Relaxed crystal structures

MnGeO3 (C2/m), relaxed in r2SCAN+U:
{"group": "C2/m", "cell": {"a": 12.718, "b": 2.959, "c": 6.14, "beta": 106.44}, "sites": [["Mn", "4i", 0.0893, 0, 0.7891], ["Ge", "4i", 0.3377, 0, 0.683], ["O", "4i", 0.1719, 0, 0.133], ["O", "4i", 0.4821, 0, 0.732], ["O", "4i", 0.1808, 0, 0.5527]]}

MnGeO3 (P21/c), relaxed in r2SCAN+U:
{"group": "P2_1/c", "cell": {"a": 2.936, "b": 10.488, "c": 7.124, "beta": 102.54}, "sites": [["Mn", "4e", 0.0155, 0.2129, 0.0133], ["Ge", "4e", 0.3527, 0.0218, 0.689], ["O", "4e", 0.086, 0.0558, 0.1941], ["O", "4e", 0.2389, 0.5958, 0.9798], ["O", "4e", 0.4062, 0.1726, 0.8151]]}

MgGeO3 (Pnma), no spin, relaxed in r2SCAN+U:
{"group": "Pnma", "cell": {"a": 6.629, "b": 2.85, "c": 10.214}, "sites": [["Mg", "4c", 0.4606, 0.25, 0.8012], ["Ge", "4c", 0.1918, 0.25, 0.0343], ["O", "4c", 0.3194, 0.25, 0.1894], ["O", "4c", 0.1732, 0.25, 0.4501], ["O", "4c", -0.0168, 0.25, 0.9005]]}

MnGeO3 (Pnna), relaxed in r2SCAN+U:
{"group": "Pnna", "cell": {"a": 4.992, "b": 5.123, "c": 8.161}, "sites": [["Mn", "4c", 0.25, 0, 0.6776], ["Ge", "4c", 0.25, 0, 0.0971], ["O", "4d", 0.1028, 0.25, 0.25], ["O", "8e", 0.069, 0.1858, 0.9208]]}
